Relaxed structures from a DFT study of these cases:
- an O vacancy with 2 N in place of 2 O beside it near the interface of amorphous SiO2 on amorphous InGaZnO4 (model 2)
- an O vacancy near the interface of amorphous SiO2 on amorphous InGaZnO4 (model 2)

They can include metastable forms and reference structures, such as a clean host or a free molecule. Learned potentials proposed many of the starting structures, and made any amorphous part.

A periodic cell (Ga20In20N2O147Si35Zn20, charge +1, net moment 1 μB), relaxed in r2SCAN:
244
Lattice="11 0 0 0 11 0 0 0 26.7144" pbc="T T T"
O 6.951 1.461 0.119
In 8.36 5.764 0.052
In 10.972 9.064 0.077
Zn 9.005 1.184 0.203
O 3.513 9.095 0.162
O 7.221 3.951 0.518
Zn 10.711 3.535 0.583
O 6.706 6.907 0.761
Zn 5.86 0.171 0.926
O 6.772 9.485 0.923
O 9.714 10.58 0.994
Ga 2.523 10.563 1.089
Zn 2.645 7.601 1.238
O 9.732 7.856 1.337
Zn 2.33 2.589 1.695
O 3.925 6.276 1.709
O 4.212 0.085 1.794
O 9.524 2.439 1.784
O 1.442 9.213 1.826
O 0.984 4.113 2.006
O 9.037 5.347 2.087
O 1.601 0.886 2.152
Zn 10.682 6.561 2.348
In 8.465 9.244 2.279
Zn 10.538 0.748 2.428
In 7.853 3.449 2.566
In 5.692 6.679 2.599
O 3.482 3.341 2.981
O 1.452 6.86 2.969
In 2.797 5.264 3.19
O 6.571 2.01 3.362
O 7.424 7.654 3.484
Ga 4.525 10.296 3.456
Ga 1.606 8.616 3.645
O 8.903 10.833 3.55
O 6.706 5.075 3.652
In 10.999 3.611 3.756
Ga 8.448 5.996 3.825
O 3.51 8.787 3.769
O 6.309 10.187 3.816
Zn 4.783 2.404 4.011
Zn 1.883 0.839 4.235
O 0.127 1.65 4.25
Ga 7.331 0.668 4.41
O 9.098 4.079 4.409
O 4.389 6.274 4.441
O 10.018 6.741 4.438
O 3.817 0.643 4.501
O 0.887 10.029 4.636
O 1.484 4.628 5.083
Zn 6.798 8.673 5.148
Zn 10.064 0.136 5.152
Ga 5.676 5.144 5.33
Ga 3.678 7.727 5.489
O 4.516 3.643 5.598
O 1.748 7.792 5.58
O 8.57 1.348 5.655
Ga 2.714 3.582 6.108
In 0.21 6.312 6.087
O 4.978 9.006 6.095
O 8.216 9.588 6.113
O 6.565 6.742 6.169
O 6.093 0.993 6.271
O 2.328 1.767 6.315
In 8.956 3.255 6.405
O 6.972 4.23 6.435
In 4.222 0.093 6.536
Ga 1.051 9.487 6.475
O 10.937 10.973 6.951
O 3.898 6.665 7.069
O 9.454 5.332 7.167
Zn 7.778 0.411 7.268
Zn 6.073 2.699 7.3
O 2.629 9.884 7.335
Ga 0.842 1.49 7.438
O 10.812 3.012 7.414
Ga 7.641 5.8 7.35
O 10.793 8.319 7.439
Ga 8.991 8.844 7.549
Zn 5.478 7.715 7.59
O 2.749 4.06 7.879
O 7.977 2.284 8.153
O 0.958 6.052 8.159
Ga 2.856 5.87 8.308
O 8.073 7.475 8.412
Zn 10.799 4.523 8.627
O 4.446 0.51 8.651
O 8.364 10.171 8.769
Zn 3.303 2.518 8.936
O 1.636 1.444 9.116
O 5.329 3.037 9.054
O 7.059 5.287 9.099
Ga 0.52 7.796 9.184
In 3.519 9.65 9.216
O 5.291 8.469 9.324
O 2.405 7.682 9.529
Ga 8.514 2.65 9.848
O 4.013 5.659 9.842
Ga 8.568 6.17 9.87
Ga 5.566 4.613 9.984
Zn 9.835 10.608 10.019
In 7.136 8.992 10.136
O 0.457 9.541 10.064
O 9.928 1.525 10.185
O 9.376 4.373 10.197
O 10.178 7.082 10.208
In 5.196 1.232 10.504
Ga 0.655 2.008 10.546
O 3.676 2.62 10.928
O 1.022 3.796 10.914
Ga 3.278 6.886 11.025
O 7.268 2.034 11.13
O 3.5 10.562 11.117
O 7.729 7.169 11.232
O 6.042 10.423 11.345
O 8.746 9.745 11.507
In 1.557 10.145 11.724
Ga 2.69 3.832 11.793
O 5.921 4.767 11.809
Zn 10.544 4.642 11.926
O 0.899 1.108 12.125
In 9.657 7.971 12.233
O 2.855 8.209 12.229
O 2.889 5.62 12.344
In 7.515 0.247 12.527
Zn 6.861 3.305 12.674
O 10.777 6.309 12.764
In 6.892 6.29 12.926
In 4.346 9.592 12.916
Zn 1.431 7.047 13.271
O 0.374 8.998 13.26
O 6.074 1.806 13.503
O 5.341 7.566 13.547
O 2.584 3.385 13.563
O 10.348 3.442 13.638
O 8.062 4.628 13.597
O 2.438 10.433 13.78
O 8.316 7.532 13.917
O 8.832 0.617 13.957
In 0.94 2.075 13.959
O 5.776 10.418 14.162
In 3.391 5.05 14.469
Si 1.111 9.848 14.479
Si 9.216 4.066 14.645
Si 5.624 0.921 14.794
O 0.137 0.091 14.9
O 2.064 6.575 15.109
Si 5.229 7.545 15.215
Si 9.515 10.921 15.208
O 4.113 1.216 15.274
Si 8.209 8.09 15.448
O 3.882 8.451 15.438
O 9.195 9.369 15.434
O 8.407 2.995 15.539
O 9.915 5.071 15.727
N 4.972 5.921 15.687
O 1.671 2.293 15.812
O 1.33 8.964 15.795
N 6.575 8.347 15.894
Si 2.485 7.86 16.043
O 6.604 1.153 16.058
O 3.986 3.66 16.146
Si 3.206 2.184 16.196
O 9.182 0.712 16.566
Si 7.996 1.809 16.554
O 8.66 7.098 16.626
Si 4.842 4.812 17.007
Si 9.512 5.823 17.123
O 6.218 4.269 17.613
O 2.667 7.649 17.606
O 3.225 1.735 17.732
O 7.864 2.344 18.058
O 8.662 4.873 18.097
O 10.709 6.366 18.069
O 3.919 5.151 18.286
O 0.772 0.702 18.399
Si 7.504 3.844 18.518
Si 2.017 1.71 18.796
O 1.383 3.16 19.133
Si 2.661 8.033 19.182
O 9.856 9.756 19.264
O 3.069 9.562 19.472
Si 10.868 0.008 19.563
Si 10.956 6.642 19.667
O 1.212 7.646 19.759
Si 3.945 5.54 19.872
O 3.735 7.128 19.946
O 2.812 1.148 20.095
O 7.348 3.818 20.115
O 9.959 1.13 20.321
O 0.247 5.212 20.391
O 9.759 7.439 20.443
Si 1.353 4.025 20.509
O 5.359 5.313 20.549
Si 9.308 8.989 20.633
O 0.962 10.455 20.639
Si 2.555 10.633 20.586
O 2.81 4.716 20.666
O 7.719 9.051 21.005
Si 6.491 4.49 21.317
O 1.09 2.996 21.741
Si 9.433 0.622 21.778
O 7.812 0.573 21.907
O 9.837 10.003 21.851
O 3.179 10.467 22.037
O 5.786 3.356 22.223
O 7.352 5.503 22.205
Si 7.264 10.052 22.237
O 5.669 9.948 22.319
O 10.112 1.596 22.87
Si 4.415 10.661 23.034
Si 0.53 2.355 23.116
O 4.841 1.181 23.345
O 9.609 5.017 23.384
O 8.799 7.432 23.37
Si 8.245 5.903 23.49
Si 5.261 2.709 23.585
O 7.837 9.765 23.739
O 1.417 1.293 23.999
O 3.909 3.431 24.175
O 0.503 3.547 24.197
O 0.909 6.08 24.286
Si 8.857 8.685 24.397
O 3.954 9.994 24.424
Si 10.769 4.94 24.479
O 6.421 2.87 24.723
O 3.175 7.43 24.804
O 7.523 5.645 24.887
O 10.294 9.192 24.857
Si 2.027 6.441 25.395
Si 3.997 8.707 25.387
O 5.563 8.308 25.48
Si 1.192 1.32 25.621
Si 3.433 3.587 25.708
O 8.151 8.182 25.807
O 2.736 5.029 25.918
O 10.214 4.935 26.031
O 10.76 1.869 26.158
O 1.522 10.866 26.248
O 2.344 2.43 26.254
Si 6.335 2.926 26.343
O 1.277 7.196 26.614
Si 6.728 8.251 26.563
O 4.734 3.218 26.656

A periodic cell (Ga20In20N2O147Si35Zn20, charge +2), relaxed in r2SCAN:
244
Lattice="11 0 0 0 11 0 0 0 26.7144" pbc="T T T"
In 8.348 5.742 0.038
O 6.972 1.452 0.145
In 0.001 9.062 0.094
Zn 9.016 1.195 0.216
O 3.525 9.068 0.174
O 7.23 3.94 0.538
Zn 10.725 3.545 0.597
O 6.696 6.891 0.757
Zn 5.876 0.153 0.922
O 6.8 9.476 0.919
O 9.738 10.598 1.039
Ga 2.554 10.54 1.112
Zn 2.658 7.579 1.25
O 9.761 7.897 1.374
Zn 2.345 2.571 1.697
O 3.941 6.25 1.714
O 4.239 0.066 1.806
O 9.547 2.433 1.795
O 1.464 9.202 1.845
O 1.015 4.089 2.013
O 9.07 5.359 2.073
O 1.632 0.867 2.194
In 8.458 9.247 2.306
Zn 10.7 6.573 2.356
Zn 10.556 0.754 2.464
In 7.884 3.447 2.579
In 5.71 6.662 2.603
O 1.484 6.852 2.946
O 3.487 3.309 3.002
In 2.82 5.247 3.2
O 6.604 2.021 3.398
O 7.456 7.644 3.471
Ga 4.582 10.262 3.461
O 6.748 5.07 3.642
O 8.966 10.86 3.552
Ga 1.651 8.597 3.663
In 0.05 3.609 3.78
Ga 8.488 5.992 3.825
O 3.559 8.758 3.755
O 6.385 10.186 3.786
Zn 4.802 2.388 4.016
O 0.146 1.625 4.244
Zn 1.931 0.855 4.301
O 9.139 4.065 4.399
O 4.425 6.242 4.449
O 10.065 6.723 4.437
O 3.876 0.608 4.518
Ga 7.341 0.688 4.461
O 0.916 10.016 4.649
O 1.53 4.64 5.078
Zn 6.885 8.66 5.139
Zn 10.083 0.043 5.176
Ga 5.733 5.128 5.326
Ga 3.729 7.692 5.505
O 4.574 3.622 5.614
O 1.808 7.766 5.56
O 8.657 1.327 5.674
O 5.056 8.981 6.038
O 8.36 9.563 6.05
Ga 2.762 3.625 6.127
In 0.243 6.313 6.127
O 6.648 6.731 6.129
O 6.197 0.954 6.235
O 2.329 1.805 6.237
In 9.038 3.269 6.413
O 7.04 4.221 6.406
In 4.33 0.025 6.528
Ga 1.111 9.459 6.483
O 10.986 10.96 6.939
O 3.982 6.646 7.101
Zn 6.122 2.699 7.246
O 9.53 5.314 7.152
Zn 7.869 0.415 7.304
Ga 7.722 5.794 7.323
O 2.706 9.856 7.289
Ga 0.884 1.49 7.399
O 10.88 3.021 7.421
O 10.881 8.295 7.432
Zn 5.585 7.698 7.546
Ga 9.081 8.83 7.532
O 2.808 4.094 7.897
O 8.003 2.297 8.123
O 1.049 6.067 8.18
Ga 2.947 5.933 8.421
O 8.198 7.438 8.366
O 4.471 0.516 8.608
Zn 0.04 4.461 8.725
O 8.414 10.144 8.737
Zn 3.371 2.486 8.855
O 5.39 3.022 9.003
O 1.703 1.424 9.054
O 7.104 5.309 9.066
Ga 0.661 7.769 9.221
O 5.413 8.56 9.196
In 3.565 9.604 9.192
O 2.574 7.657 9.575
Ga 8.568 2.687 9.813
Ga 8.69 6.175 9.81
Ga 5.624 4.602 9.933
O 3.991 5.55 9.996
O 0.543 9.549 9.961
Zn 9.908 10.594 9.967
O 9.972 1.528 10.066
O 9.419 4.385 10.172
In 7.165 8.991 10.176
O 10.322 7.044 10.253
In 5.227 1.232 10.474
Ga 0.704 1.993 10.467
O 1.021 3.842 10.698
O 3.688 2.605 10.838
O 7.338 2.099 11.104
O 3.539 10.533 11.08
O 7.864 7.162 11.164
Ga 3.648 6.934 11.302
O 6.128 10.512 11.326
O 8.809 9.759 11.468
Ga 2.747 3.961 11.56
In 1.573 10.087 11.687
O 5.946 4.718 11.753
Zn 10.575 4.682 11.865
O 0.796 1.01 12.005
O 5.174 7.629 12.232
In 9.647 7.957 12.254
O 2.64 8.237 12.251
In 7.662 0.353 12.417
O 2.873 5.602 12.463
Zn 6.871 3.327 12.688
In 6.773 6.366 12.758
In 4.372 9.554 12.813
O 10.726 6.278 12.879
O 2.337 3.198 13.184
Zn 1.412 7.052 13.161
O 0.285 9.082 13.268
O 6.154 1.747 13.462
O 10.302 3.494 13.609
O 7.991 4.716 13.589
O 9.013 0.705 13.842
In 0.768 1.969 13.827
O 8.103 7.62 13.841
O 2.436 10.466 13.768
O 5.645 10.399 14.202
Si 1.124 9.853 14.453
Si 9.138 4.106 14.603
In 2.535 4.654 14.56
Si 5.601 0.93 14.76
O 0.209 0.135 14.98
Si 9.55 10.964 15.143
O 4.098 1.392 15.193
O 1.992 6.508 15.158
O 9.203 9.413 15.269
O 8.329 2.986 15.446
Si 8.143 8.194 15.371
O 3.892 8.337 15.434
O 1.708 2.751 15.57
O 9.828 5.049 15.75
O 1.35 8.93 15.749
Si 5.267 7.667 15.947
N 6.587 8.606 15.892
O 6.563 1.156 16.048
Si 2.45 7.796 16.047
Si 3.175 2.324 16.113
O 3.917 3.842 16.086
N 5.203 6.102 16.289
O 9.144 0.716 16.494
Si 7.968 1.825 16.509
O 8.697 7.206 16.507
Si 9.346 5.853 17.092
Si 4.761 4.784 17.204
O 3.019 1.752 17.579
O 2.675 7.631 17.611
O 5.949 3.894 17.801
O 8.271 5.021 17.948
O 7.967 2.377 18.015
O 10.525 6.255 18.124
O 0.663 0.727 18.405
O 3.733 5.004 18.427
Si 7.398 3.796 18.526
Si 1.93 1.712 18.77
O 1.355 3.166 19.168
Si 2.601 7.968 19.207
O 9.812 9.74 19.302
O 3.019 9.494 19.497
Si 10.803 0.009 19.594
Si 10.861 6.581 19.692
O 1.128 7.58 19.698
O 2.824 1.104 19.973
Si 3.854 5.464 19.99
O 3.652 7.058 19.998
O 7.367 3.804 20.133
O 9.897 1.115 20.375
O 0.181 5.17 20.439
O 9.708 7.413 20.486
Si 1.287 3.985 20.574
O 5.308 5.245 20.585
O 0.939 10.48 20.638
Si 2.534 10.626 20.561
Si 9.269 8.967 20.67
O 2.731 4.675 20.834
O 7.681 9.027 21.042
Si 6.489 4.461 21.333
Si 9.387 0.59 21.832
O 1.014 2.901 21.751
O 9.813 9.975 21.885
O 7.768 0.537 21.959
O 3.166 10.529 22.013
O 5.816 3.314 22.248
O 7.345 5.499 22.199
Si 7.221 10.015 22.278
O 5.627 9.904 22.352
O 10.065 1.544 22.942
Si 4.382 10.65 23.047
Si 0.488 2.301 23.156
O 4.849 1.151 23.393
O 9.609 4.994 23.384
O 8.822 7.411 23.388
Si 8.245 5.884 23.486
Si 5.277 2.681 23.611
O 7.807 9.722 23.774
O 1.399 1.254 24.028
O 3.926 3.413 24.195
O 0.495 3.519 24.207
O 0.915 6.053 24.297
Si 8.857 8.662 24.416
O 3.886 9.959 24.415
Si 10.768 4.918 24.481
O 6.436 2.848 24.749
O 3.196 7.386 24.829
O 7.512 5.621 24.875
O 10.28 9.207 24.889
Si 2.033 6.411 25.409
Si 3.997 8.685 25.389
O 5.578 8.336 25.475
Si 1.198 1.297 25.65
Si 3.445 3.564 25.725
O 8.167 8.132 25.826
O 2.729 4.996 25.941
O 10.209 4.922 26.032
O 10.774 1.859 26.189
O 2.362 2.397 26.272
O 1.522 10.845 26.29
Si 6.345 2.912 26.366
O 1.284 7.183 26.623
Si 6.735 8.238 26.565
O 4.743 3.199 26.68

A periodic cell (Ga20In20N2O147Si35Zn20, charge +3, net moment 1 μB), relaxed in r2SCAN:
244
Lattice="11 0 0 0 11 0 0 0 26.7144" pbc="T T T"
O 6.953 1.458 0.145
In 0.013 9.107 0.093
Zn 8.99 1.221 0.192
O 3.539 9.105 0.201
O 7.208 3.941 0.526
Zn 10.71 3.571 0.578
O 6.71 6.901 0.764
Zn 5.851 0.141 0.886
O 6.823 9.494 0.915
Ga 2.555 10.588 1.109
O 9.746 10.655 1.081
Zn 2.647 7.631 1.258
O 9.781 8.005 1.436
Zn 2.323 2.625 1.676
O 3.922 6.289 1.696
O 4.229 0.125 1.807
O 9.517 2.46 1.771
O 1.462 9.258 1.85
O 0.985 4.134 2.005
O 9.064 5.415 2.04
O 1.627 0.916 2.206
Zn 10.695 6.598 2.325
In 8.432 9.297 2.354
Zn 10.556 0.833 2.459
In 7.858 3.474 2.569
In 5.696 6.694 2.586
O 1.47 6.909 2.941
O 3.447 3.343 3.005
In 2.807 5.296 3.19
O 6.582 2.065 3.415
O 7.439 7.682 3.479
Ga 4.561 10.322 3.46
O 6.732 5.105 3.624
O 8.947 10.934 3.58
Ga 1.62 8.66 3.667
In 0.041 3.689 3.793
Ga 8.468 6.026 3.8
O 3.53 8.828 3.769
O 6.368 10.216 3.783
Zn 4.777 2.441 4.023
O 0.113 1.685 4.208
Zn 1.92 0.94 4.331
O 9.108 4.082 4.377
O 4.414 6.299 4.413
O 10.055 6.734 4.408
O 3.864 0.66 4.535
Ga 7.298 0.723 4.476
O 0.848 10.084 4.645
O 1.516 4.712 5.066
Zn 10.082 0.102 5.174
Zn 6.844 8.677 5.154
Ga 5.703 5.177 5.313
Ga 3.715 7.743 5.486
O 4.54 3.685 5.607
O 1.786 7.852 5.553
O 8.648 1.325 5.704
Ga 2.742 3.714 6.148
In 0.224 6.378 6.101
O 6.611 6.753 6.122
O 5.04 9.016 6.073
O 8.302 9.609 6.053
O 6.197 1.026 6.2
O 2.286 1.904 6.221
In 8.99 3.297 6.401
O 7.006 4.239 6.389
In 4.338 0.063 6.542
Ga 1.095 9.53 6.486
O 10.973 0.048 6.928
O 3.953 6.662 7.039
O 9.478 5.342 7.117
Zn 7.803 0.436 7.34
Zn 6.074 2.75 7.262
Ga 7.676 5.814 7.319
O 2.66 10.012 7.291
Ga 0.895 1.559 7.432
O 10.825 3.046 7.409
O 10.821 8.374 7.388
Ga 9.011 8.854 7.528
Zn 5.539 7.696 7.575
O 2.77 4.238 7.902
O 7.951 2.318 8.138
O 0.951 6.088 8.12
Ga 2.882 6.09 8.414
O 8.128 7.456 8.355
O 4.72 0.309 8.6
Zn 10.859 4.56 8.617
O 8.363 10.162 8.748
Zn 3.258 2.802 9.046
O 5.271 3.056 8.985
O 1.73 1.565 9.087
O 7.11 5.263 9.057
Ga 0.578 7.854 9.155
In 3.581 9.571 9.175
O 2.439 7.777 9.301
O 5.362 8.396 9.31
Ga 8.538 2.677 9.842
Ga 8.654 6.171 9.809
Ga 5.595 4.633 9.934
O 4.056 5.729 9.947
O 0.462 9.604 9.992
Zn 9.83 10.624 10.014
O 9.969 1.548 10.099
O 9.433 4.378 10.16
O 10.255 7.1 10.174
In 7.136 8.977 10.172
In 5.165 1.188 10.45
Ga 0.689 2.005 10.543
O 3.741 2.662 10.959
O 1.074 3.789 10.955
O 3.514 10.566 11.046
O 7.277 2.047 11.095
O 7.836 7.143 11.166
O 6.053 10.446 11.343
Ga 3.874 6.839 11.447
O 8.752 9.748 11.479
In 1.573 10.093 11.67
O 5.949 4.72 11.75
Ga 2.719 3.826 11.873
Zn 10.551 4.616 11.929
O 0.893 1.063 12.092
O 2.712 8.161 12.083
In 9.676 7.955 12.189
In 7.548 0.276 12.478
O 3.046 5.554 12.545
O 5.231 7.558 12.546
Zn 6.802 3.265 12.687
In 6.883 6.297 12.809
O 10.753 6.277 12.779
In 4.374 9.558 12.798
Zn 1.452 7.005 13.119
O 0.334 8.989 13.217
O 6.075 1.712 13.504
O 2.506 3.298 13.602
O 10.28 3.422 13.628
O 7.981 4.626 13.606
O 2.452 10.358 13.731
O 8.221 7.565 13.844
O 8.854 0.626 13.918
In 0.851 2.025 13.946
O 5.742 10.309 14.192
Si 1.104 9.814 14.417
Si 9.141 4.045 14.635
In 3.215 4.952 14.623
Si 5.622 0.828 14.805
O 0.136 0.057 14.859
O 1.95 6.531 15.115
Si 9.517 10.914 15.17
O 4.114 1.15 15.291
O 3.837 8.327 15.346
Si 8.172 8.099 15.372
O 9.147 9.369 15.395
O 8.33 2.967 15.52
O 9.838 5.042 15.727
Si 5.133 7.474 15.717
O 1.626 2.19 15.804
N 6.523 8.345 15.828
O 1.299 8.957 15.762
N 4.89 5.861 15.892
Si 2.386 7.81 16.019
O 6.614 1.059 16.064
Si 3.151 2.068 16.202
O 3.896 3.586 16.177
O 9.209 0.704 16.53
Si 7.991 1.766 16.547
O 8.558 7.083 16.548
Si 4.744 4.659 17.133
Si 9.397 5.807 17.101
O 2.715 7.661 17.568
O 3.183 1.647 17.744
O 6.09 4.051 17.704
O 8.483 4.895 18.049
O 7.906 2.295 18.059
O 10.576 6.353 18.061
O 0.727 0.69 18.445
O 3.802 5.035 18.372
Si 7.458 3.761 18.542
Si 1.991 1.673 18.832
O 1.408 3.146 19.158
Si 2.636 8.003 19.17
O 9.805 9.749 19.31
O 3.042 9.526 19.485
Si 10.833 10.987 19.609
Si 10.896 6.616 19.651
O 1.172 7.599 19.672
Si 3.889 5.495 19.942
O 3.702 7.089 19.934
O 2.783 1.106 20.13
O 7.339 3.76 20.14
O 9.944 1.111 20.388
O 0.204 5.184 20.361
Si 1.314 4.007 20.533
O 9.742 7.424 20.475
O 5.335 5.276 20.551
Si 2.525 10.588 20.611
Si 9.28 8.97 20.679
O 0.933 10.399 20.661
O 2.755 4.716 20.776
O 7.692 9.023 21.061
Si 6.489 4.478 21.32
Si 9.41 0.598 21.838
O 1.025 2.973 21.755
O 9.812 9.976 21.906
O 7.79 0.548 21.971
O 3.149 10.415 22.064
O 7.376 5.522 22.151
O 5.791 3.373 22.262
Si 7.237 10.028 22.286
O 5.643 9.931 22.37
O 10.085 1.569 22.939
Si 0.501 2.342 23.142
Si 4.383 10.656 23.053
O 4.79 1.188 23.332
O 9.617 5.004 23.371
O 8.849 7.42 23.393
Si 8.255 5.898 23.45
Si 5.238 2.703 23.596
O 7.804 9.725 23.793
O 1.409 1.289 24.024
O 3.897 3.44 24.199
O 0.504 3.543 24.222
O 0.909 6.089 24.308
Si 8.866 8.672 24.418
Si 10.771 4.943 24.472
O 3.938 10.015 24.469
O 6.395 2.834 24.746
O 7.486 5.62 24.822
O 3.184 7.435 24.852
O 10.275 9.246 24.906
Si 2.023 6.45 25.42
Si 4.011 8.718 25.411
O 5.583 8.337 25.5
Si 1.186 1.329 25.638
Si 3.425 3.599 25.727
O 8.188 8.113 25.831
O 10.195 4.947 26.022
O 2.718 5.035 25.954
O 10.754 1.872 26.186
O 2.334 2.438 26.284
O 1.516 10.88 26.294
Si 6.313 2.911 26.358
O 1.267 7.22 26.639
Si 6.757 8.245 26.569
O 4.718 3.218 26.686
In 8.307 5.719 26.695

A periodic cell (Ga20In20N2O147Si35Zn20, charge +4), relaxed in r2SCAN:
244
Lattice="11 0 0 0 11 0 0 0 26.7144" pbc="T T T"
In 8.334 5.765 0.044
O 6.966 1.487 0.14
In -0.001 9.077 0.093
Zn 9.009 1.215 0.19
O 3.511 9.078 0.179
O 7.214 3.967 0.54
Zn 10.716 3.564 0.572
O 6.697 6.922 0.771
Zn 5.862 0.189 0.902
O 6.774 9.503 0.935
Ga 2.549 10.56 1.09
O 9.729 10.62 1.058
Zn 2.647 7.599 1.256
O 9.748 7.922 1.386
Zn 2.321 2.575 1.663
O 3.916 6.257 1.717
O 4.229 0.08 1.802
O 9.548 2.446 1.803
O 1.463 9.224 1.85
O 1.003 4.094 2.007
O 9.065 5.369 2.083
O 1.618 0.872 2.207
In 8.414 9.237 2.319
Zn 10.677 6.585 2.361
Zn 10.522 0.751 2.478
In 7.857 3.438 2.567
In 5.695 6.646 2.602
O 1.471 6.866 2.925
O 3.45 3.289 2.995
In 2.791 5.237 3.193
O 6.582 2.006 3.394
Ga 4.572 10.25 3.441
O 7.437 7.625 3.488
O 6.729 5.05 3.64
O 8.964 10.851 3.552
Ga 1.647 8.602 3.67
In 0.012 3.592 3.752
Ga 8.47 5.973 3.837
O 3.553 8.748 3.766
O 6.372 10.167 3.805
Zn 4.772 2.363 3.996
O 0.114 1.599 4.228
Zn 1.913 0.849 4.315
O 9.114 4.041 4.406
O 4.404 6.213 4.449
O 10.054 6.698 4.443
O 3.859 0.583 4.519
Ga 7.307 0.68 4.469
O 0.892 10.004 4.662
O 1.504 4.613 5.069
Zn 6.861 8.626 5.151
Zn 10.054 10.99 5.196
Ga 5.712 5.092 5.323
Ga 3.715 7.656 5.514
O 4.547 3.587 5.597
O 1.793 7.74 5.556
O 8.637 1.283 5.684
Ga 2.739 3.593 6.113
In 0.228 6.273 6.124
O 6.632 6.677 6.144
O 5.05 8.931 6.07
O 8.352 9.521 6.054
O 6.181 0.918 6.239
O 2.279 1.776 6.214
In 9.017 3.229 6.414
O 7.013 4.166 6.414
Ga 1.083 9.417 6.487
In 4.327 10.967 6.521
O 10.956 10.918 6.961
O 3.966 6.604 7.112
O 9.503 5.267 7.179
Zn 7.843 0.361 7.309
Zn 6.107 2.649 7.258
Ga 7.686 5.728 7.346
O 2.682 9.828 7.279
Ga 0.863 1.451 7.405
O 10.853 8.242 7.43
O 10.837 2.963 7.451
Ga 9.043 8.758 7.537
Zn 5.576 7.641 7.572
O 2.807 4.027 7.894
O 7.983 2.241 8.147
O 1.036 6.005 8.17
Ga 2.938 5.861 8.419
O 8.154 7.381 8.389
O 4.478 0.42 8.619
Zn 10.988 4.427 8.718
O 8.375 10.084 8.745
Zn 3.369 2.423 8.864
O 5.375 2.929 9.016
O 1.679 1.387 9.065
O 7.076 5.232 9.1
Ga 0.65 7.699 9.204
O 5.395 8.487 9.244
In 3.539 9.514 9.162
O 2.567 7.577 9.563
Ga 8.538 2.633 9.839
Ga 8.668 6.109 9.82
O 0.563 9.498 9.92
Zn 9.931 10.536 9.877
Ga 5.608 4.493 9.973
O 3.972 5.455 10.015
O 9.93 1.463 10.156
O 9.398 4.323 10.204
O 10.306 6.99 10.241
In 7.147 8.92 10.213
In 5.177 1.08 10.515
Ga 0.68 1.955 10.485
O 1.01 3.798 10.727
O 3.694 2.531 10.842
O 7.288 2.004 11.141
O 3.563 10.463 11.061
O 7.854 7.094 11.185
Ga 3.633 6.858 11.293
O 8.842 9.706 11.426
Ga 2.752 3.906 11.55
O 6.121 10.394 11.543
In 1.577 10.056 11.647
O 5.902 4.569 11.809
Zn 10.577 4.654 11.884
O 0.853 0.987 12.027
In 9.662 7.918 12.227
O 2.622 8.173 12.21
O 5.161 7.522 12.283
In 7.829 0.315 12.37
O 2.859 5.548 12.47
Zn 6.793 3.153 12.775
In 6.776 6.25 12.761
In 4.37 9.44 12.786
O 10.71 6.263 12.886
O 2.415 3.132 13.182
Zn 1.427 6.964 13.154
O 0.301 9.107 13.213
O 6.266 1.411 13.629
O 7.96 4.616 13.554
O 10.375 3.57 13.728
O 9.154 0.803 13.812
In 0.803 1.987 13.843
O 8.058 7.658 13.807
O 2.553 10.371 13.755
Si 1.187 9.812 14.402
Si 9.127 4.165 14.633
In 2.638 4.583 14.565
O 5.885 10.036 14.637
O 0.321 0.113 14.949
Si 5.811 0.763 15.042
Si 9.663 0.05 15.123
O 1.998 6.411 15.169
O 9.117 9.545 15.227
O 3.829 8.298 15.272
Si 8.048 8.348 15.271
O 4.301 1.218 15.407
O 8.354 3.026 15.493
N 6.372 8.94 15.541
O 1.887 2.662 15.565
O 9.624 5.282 15.714
O 1.303 8.845 15.68
Si 5.207 7.712 15.848
O 4.088 3.814 16.027
Si 2.425 7.743 15.997
Si 3.339 2.286 16.176
N 5.372 6.178 16.236
O 6.803 1.043 16.26
O 9.388 0.837 16.49
O 8.325 7.38 16.517
Si 8.165 1.884 16.615
Si 4.896 4.838 17.139
Si 9.162 6.076 17.071
O 2.785 7.711 17.54
O 3.134 1.83 17.672
O 6.037 3.891 17.753
O 8.229 5.177 18.013
O 10.388 6.542 18.015
O 8.161 2.498 18.085
O 3.833 5.091 18.325
O 0.731 0.757 18.397
Si 7.453 3.876 18.561
Si 1.973 1.761 18.799
O 1.351 3.207 19.134
Si 2.642 8.048 19.144
O 9.806 9.824 19.281
O 3.053 9.571 19.455
Si 10.839 0.059 19.58
Si 10.842 6.712 19.589
O 1.148 7.658 19.557
Si 3.877 5.533 19.907
O 3.681 7.128 19.931
O 2.813 1.164 20.045
O 7.373 3.851 20.16
O 0.162 5.262 20.259
O 9.953 1.184 20.358
Si 1.265 4.086 20.5
O 5.309 5.29 20.543
O 9.748 7.513 20.487
O 0.952 10.478 20.618
Si 2.546 10.656 20.567
O 2.716 4.772 20.719
Si 9.28 9.056 20.662
O 7.694 9.101 21.038
Si 6.468 4.518 21.334
O 0.987 3.066 21.739
Si 9.405 0.674 21.809
O 7.784 0.616 21.939
O 9.823 10.058 21.878
O 3.166 10.513 22.021
O 5.785 3.379 22.248
O 7.313 5.566 22.203
Si 7.235 10.096 22.269
O 5.644 9.973 22.359
O 10.073 1.637 22.917
Si 4.382 10.69 23.048
Si 0.491 2.399 23.128
O 4.812 1.204 23.384
O 9.583 5.048 23.392
O 8.799 7.469 23.4
Si 8.223 5.942 23.478
Si 5.249 2.731 23.603
O 7.816 9.8 23.773
O 1.397 1.33 24
O 3.904 3.466 24.196
O 0.483 3.578 24.226
O 0.883 6.115 24.303
Si 8.838 8.724 24.421
O 3.903 10.005 24.432
Si 10.747 4.973 24.485
O 6.413 2.893 24.744
O 3.177 7.425 24.822
O 7.491 5.677 24.877
O 10.27 9.258 24.899
Si 2.015 6.452 25.404
Si 3.989 8.714 25.381
O 5.564 8.349 25.485
Si 1.187 1.336 25.619
Si 3.426 3.609 25.724
O 8.156 8.19 25.835
O 2.704 5.038 25.947
O 10.188 4.964 26.041
O 10.758 1.879 26.178
O 2.341 2.437 26.274
O 1.516 10.886 26.276
Si 6.324 2.945 26.357
O 1.272 7.223 26.629
Si 6.722 8.268 26.571
O 4.723 3.233 26.683
